Relaxed structures: P42/mnm MoO2(100) on R-3m RbNdSe2(10-14)

10 cells of MoO2(100) on 3 of RbNdSe2(10-14), with [010] along [20-2-1]; the film is strained by −3.7% and −4.5% in the plane and +4.6% along its normal. The learned potential PET-MAD placed the film on the substrate, for up to three pairs of terminations. DFT then relaxed up to 6 Å on each side of the interface, with the rest of the substrate held and the rest of the film rigid, and the same atoms of each slab alone.

The interface (50 Mo, 18 Nd, 100 O, 18 Rb and 36 Se atoms), relaxed in r2SCAN+rVV10:
222
Lattice="0 9.3783 0 -13.0316 0 0 0 0 44.8" pbc="T T F"
Se -13.029 1.818 6.596
Se -8.685 1.818 6.596
Se -4.341 1.818 6.596
Rb -10.854 8.514 6.637
Rb -6.51 8.514 6.637
Rb -2.166 8.514 6.637
Nd -10.86 3.738 6.974
Nd -6.516 3.738 6.974
Nd -2.172 3.738 6.974
Se -8.688 5.84 6.98
Se -4.344 5.84 6.98
Se 0 5.84 6.98
Se -10.86 3.883 9.889
Se -6.516 3.883 9.889
Se -2.172 3.883 9.889
Rb -13.03 1.235 9.996
Rb -8.686 1.235 9.996
Rb -4.342 1.235 9.996
Nd -8.689 5.985 9.98
Nd -4.345 5.985 9.98
Nd -0.001 5.985 9.98
Se -10.862 8.018 10.176
Se -6.519 8.018 10.176
Se -2.175 8.018 10.176
Se -8.688 6 13.038
Se -4.344 6 13.038
Se 0 6 13.038
Rb -10.86 3.342 13.236
Rb -6.516 3.342 13.236
Rb -2.172 3.342 13.236
Nd -10.86 8.031 13.236
Nd -6.516 8.031 13.236
Nd -2.172 8.031 13.236
Se -8.688 0.685 13.434
Se -4.344 0.685 13.434
Se 0 0.685 13.434
Se -10.86 8.011 16.217
Se -6.516 8.011 16.217
Se -2.172 8.011 16.217
Nd -8.688 0.665 16.415
Nd -4.344 0.665 16.415
Nd 0 0.665 16.415
Rb -8.688 5.354 16.415
Rb -4.344 5.354 16.415
Rb 0 5.354 16.415
Se -10.86 2.697 16.612
Se -6.516 2.697 16.612
Se -2.172 2.697 16.612
Se -4.349 0.622 19.344
Se -13.022 0.607 19.374
Se -8.694 0.609 19.369
Nd -6.533 2.646 19.579
Nd -2.156 2.638 19.581
Rb -10.868 7.331 19.621
Rb -6.528 7.307 19.558
Rb -2.159 7.308 19.58
Nd -10.858 2.672 19.67
Se -4.342 4.668 19.678
Se -13.025 4.668 19.994
Se -8.698 4.688 19.97
Se -6.418 2.531 22.535
Se -2.304 2.497 22.526
Se -10.831 2.561 22.581
Nd -4.338 4.694 22.598
Rb -4.358 9.166 22.561
Rb -0.127 9.246 22.692
Rb -8.542 9.266 22.666
Se -6.549 6.59 22.9
Se -2.127 6.557 22.921
Nd -0.177 4.343 23.031
Nd -8.511 4.414 23.007
Se -11.022 6.537 23.951
O -4.291 4.707 25.038
O -12.097 0.09 25.145
O -9.483 0.095 25.136
O -6.872 0.097 25.129
O -1.663 0.108 25.124
O -4.276 0.011 25.174
O -1.647 4.489 25.204
O -6.986 4.561 25.157
O -12.204 3.924 25.321
O -9.409 4.251 25.336
Mo -10.986 5.282 26.031
Mo -3.018 5.109 26.418
Mo -5.614 5.178 26.401
Mo -10.786 0.45 26.495
Mo -8.18 0.488 26.486
Mo -5.582 0.466 26.5
Mo -2.959 0.488 26.481
Mo -0.368 0.476 26.502
Mo -0.283 5.056 26.479
Mo -8.165 5.002 26.58
O -6.874 1.822 27.112
O -4.277 1.816 27.083
O -1.653 1.827 27.114
O -9.514 6.307 27.117
O -1.682 6.383 27.122
O -6.927 6.456 27.1
O -4.281 6.467 27.085
O -12.079 1.742 27.192
O -9.5 1.773 27.161
O -12.088 6.384 27.275
O -10.789 4.038 27.897
O -2.973 4.024 27.87
O -5.559 4.055 27.912
O -10.783 8.619 27.882
O -8.191 8.682 27.885
O -5.585 8.678 27.925
O -2.966 8.706 27.904
O -0.378 8.661 27.901
O -8.148 3.963 28.045
O -0.332 4.018 27.991
Mo -11.996 2.832 28.9
Mo -9.6 2.804 28.918
Mo -6.773 2.759 28.939
Mo -4.288 2.785 28.912
Mo -1.685 2.773 28.929
Mo -12.108 7.425 28.908
Mo -9.454 7.405 28.883
Mo -6.924 7.445 28.908
Mo -4.242 7.444 28.906
Mo -1.693 7.434 28.899
O -10.785 1.581 29.907
O -8.165 1.623 29.853
O -5.542 1.568 29.889
O -2.967 1.597 29.883
O -0.372 1.618 29.872
O -10.779 6.284 29.9
O -8.181 6.25 29.895
O -5.58 6.287 29.868
O -2.973 6.258 29.888
O -0.376 6.277 29.895
O -6.857 3.915 30.446
O -4.271 3.936 30.432
O -1.668 3.93 30.429
O -12.091 8.625 30.421
O -9.477 8.618 30.394
O -6.884 8.62 30.409
O -4.263 8.61 30.414
O -1.664 8.621 30.408
O -12.077 3.933 30.452
O -9.499 3.921 30.454
Mo -10.784 0.4 31.44
Mo -8.178 0.4 31.44
Mo -5.572 0.4 31.44
Mo -2.965 0.4 31.44
Mo -0.359 0.4 31.44
Mo -10.784 5.089 31.44
Mo -8.178 5.089 31.44
Mo -5.572 5.089 31.44
Mo -2.965 5.089 31.44
Mo -0.359 5.089 31.44
O -12.087 1.517 32.509
O -9.481 1.517 32.509
O -6.874 1.517 32.509
O -4.268 1.517 32.509
O -1.662 1.517 32.509
O -12.087 6.206 32.509
O -9.481 6.206 32.509
O -6.874 6.206 32.509
O -4.268 6.206 32.509
O -1.662 6.206 32.509
O -10.786 3.869 32.986
O -8.179 3.869 32.986
O -5.573 3.869 32.986
O -2.967 3.869 32.986
O -0.36 3.869 32.986
O -10.786 8.558 32.986
O -8.179 8.558 32.986
O -5.573 8.558 32.986
O -2.967 8.558 32.986
O -0.36 8.558 32.986
Mo -12.089 2.729 33.972
Mo -9.483 2.729 33.972
Mo -6.876 2.729 33.972
Mo -4.27 2.729 33.972
Mo -1.664 2.729 33.972
Mo -12.089 7.418 33.972
Mo -9.483 7.418 33.972
Mo -6.876 7.418 33.972
Mo -4.27 7.418 33.972
Mo -1.664 7.418 33.972
O -10.785 1.599 35.084
O -8.178 1.599 35.084
O -5.572 1.599 35.084
O -2.966 1.599 35.084
O -0.359 1.599 35.084
O -10.785 6.288 35.084
O -8.178 6.288 35.084
O -5.572 6.288 35.084
O -2.966 6.288 35.084
O -0.359 6.288 35.084
O -12.087 3.85 35.685
O -9.481 3.85 35.685
O -6.875 3.85 35.685
O -4.268 3.85 35.685
O -1.662 3.85 35.685
O -12.087 8.539 35.685
O -9.481 8.539 35.685
O -6.875 8.539 35.685
O -4.268 8.539 35.685
O -1.662 8.539 35.685
Mo -10.787 0.393 36.486
Mo -8.18 0.393 36.486
Mo -5.574 0.393 36.486
Mo -2.968 0.393 36.486
Mo -0.361 0.393 36.486
Mo -10.787 5.082 36.486
Mo -8.18 5.082 36.486
Mo -5.574 5.082 36.486
Mo -2.968 5.082 36.486
Mo -0.361 5.082 36.486
O -12.092 0.68 37.845
O -9.485 0.68 37.845
O -6.879 0.68 37.845
O -4.273 0.68 37.845
O -1.666 0.68 37.845
O -12.092 5.369 37.845
O -9.485 5.369 37.845
O -6.879 5.369 37.845
O -4.273 5.369 37.845
O -1.666 5.369 37.845

The strained slab of P42/mnm MoO2(100) alone (50 Mo and 100 O atoms), relaxed in r2SCAN+rVV10:
150
Lattice="0 9.3783 0 -13.0316 0 0 0 0 25.92" pbc="T T F"
O -4.284 0.162 6.649
O -1.681 4.851 6.65
O -9.489 0.143 6.668
O -6.9 0.111 6.686
O -1.674 0.093 6.694
O -12.11 0.154 6.658
O -12.095 4.805 6.683
O -9.507 4.828 6.67
O -6.886 4.845 6.656
O -4.288 4.779 6.695
Mo -8.2 0.538 8.023
Mo -0.365 0.544 8.015
Mo -10.803 0.58 7.986
Mo -5.58 0.571 7.992
Mo -2.993 0.56 8
Mo -10.797 5.227 8.024
Mo -5.599 5.236 8.013
Mo -2.97 5.247 8.002
Mo -8.191 5.269 7.987
Mo -0.383 5.262 7.991
O -12.113 1.906 8.626
O -9.487 1.901 8.626
O -6.9 1.891 8.626
O -4.282 1.911 8.628
O -1.675 1.886 8.626
O -12.094 6.581 8.627
O -9.509 6.588 8.626
O -6.883 6.597 8.626
O -4.288 6.575 8.626
O -1.683 6.6 8.627
O -8.192 4.139 9.446
O -2.979 4.111 9.448
O -0.38 4.129 9.443
O -10.802 8.829 9.446
O -5.584 8.816 9.443
O -2.985 8.803 9.447
O -10.801 4.082 9.469
O -5.588 4.096 9.458
O -8.194 8.773 9.468
O -0.376 8.782 9.46
Mo -12.156 2.862 10.444
Mo -9.438 2.862 10.444
Mo -6.936 2.859 10.444
Mo -4.268 2.861 10.445
Mo -1.658 2.856 10.444
Mo -12.055 7.549 10.444
Mo -4.299 7.545 10.444
Mo -9.556 7.551 10.444
Mo -6.843 7.551 10.444
Mo -1.703 7.551 10.445
O -10.8 1.706 11.398
O -8.192 1.667 11.425
O -5.592 1.697 11.406
O -2.976 1.687 11.415
O -0.382 1.673 11.424
O -10.803 6.356 11.425
O -8.195 6.394 11.399
O -5.582 6.364 11.423
O -2.988 6.373 11.417
O -0.373 6.388 11.405
O -12.113 4.023 11.951
O -9.488 4.025 11.952
O -6.898 4.028 11.952
O -4.282 4.02 11.95
O -1.676 4.029 11.951
O -12.097 8.716 11.952
O -9.507 8.715 11.952
O -6.883 8.711 11.951
O -4.287 8.719 11.951
O -1.683 8.71 11.95
Mo -10.801 0.494 12.973
Mo -8.195 0.494 12.973
Mo -5.588 0.494 12.973
Mo -2.982 0.494 12.973
Mo -0.376 0.494 12.973
Mo -10.801 5.183 12.973
Mo -8.195 5.183 12.973
Mo -5.588 5.183 12.973
Mo -2.982 5.183 12.973
Mo -0.376 5.183 12.973
O -12.104 1.611 14.041
O -9.497 1.611 14.041
O -6.891 1.611 14.041
O -4.285 1.611 14.041
O -1.678 1.611 14.041
O -12.104 6.3 14.041
O -9.497 6.3 14.041
O -6.891 6.3 14.041
O -4.285 6.3 14.041
O -1.678 6.3 14.041
O -10.802 3.963 14.518
O -8.196 3.963 14.518
O -5.59 3.963 14.518
O -2.983 3.963 14.518
O -0.377 3.963 14.518
O -10.802 8.652 14.518
O -8.196 8.652 14.518
O -5.59 8.652 14.518
O -2.983 8.652 14.518
O -0.377 8.652 14.518
Mo -12.106 2.823 15.505
Mo -9.499 2.823 15.505
Mo -6.893 2.823 15.505
Mo -4.287 2.823 15.505
Mo -1.68 2.823 15.505
Mo -12.106 7.513 15.505
Mo -9.499 7.513 15.505
Mo -6.893 7.513 15.505
Mo -4.287 7.513 15.505
Mo -1.68 7.513 15.505
O -10.801 1.693 16.616
O -8.195 1.693 16.616
O -5.589 1.693 16.616
O -2.982 1.693 16.616
O -0.376 1.693 16.616
O -10.801 6.382 16.616
O -8.195 6.382 16.616
O -5.589 6.382 16.616
O -2.982 6.382 16.616
O -0.376 6.382 16.616
O -12.104 3.945 17.217
O -9.498 3.945 17.217
O -6.891 3.945 17.217
O -4.285 3.945 17.217
O -1.679 3.945 17.217
O -12.104 8.634 17.217
O -9.498 8.634 17.217
O -6.891 8.634 17.217
O -4.285 8.634 17.217
O -1.679 8.634 17.217
Mo -10.803 0.487 18.019
Mo -8.197 0.487 18.019
Mo -5.591 0.487 18.019
Mo -2.984 0.487 18.019
Mo -0.378 0.487 18.019
Mo -10.803 5.176 18.019
Mo -8.197 5.176 18.019
Mo -5.591 5.176 18.019
Mo -2.984 5.176 18.019
Mo -0.378 5.176 18.019
O -12.108 0.774 19.377
O -9.502 0.774 19.377
O -6.896 0.774 19.377
O -4.289 0.774 19.377
O -1.683 0.774 19.377
O -12.108 5.463 19.377
O -9.502 5.463 19.377
O -6.896 5.463 19.377
O -4.289 5.463 19.377
O -1.683 5.463 19.377
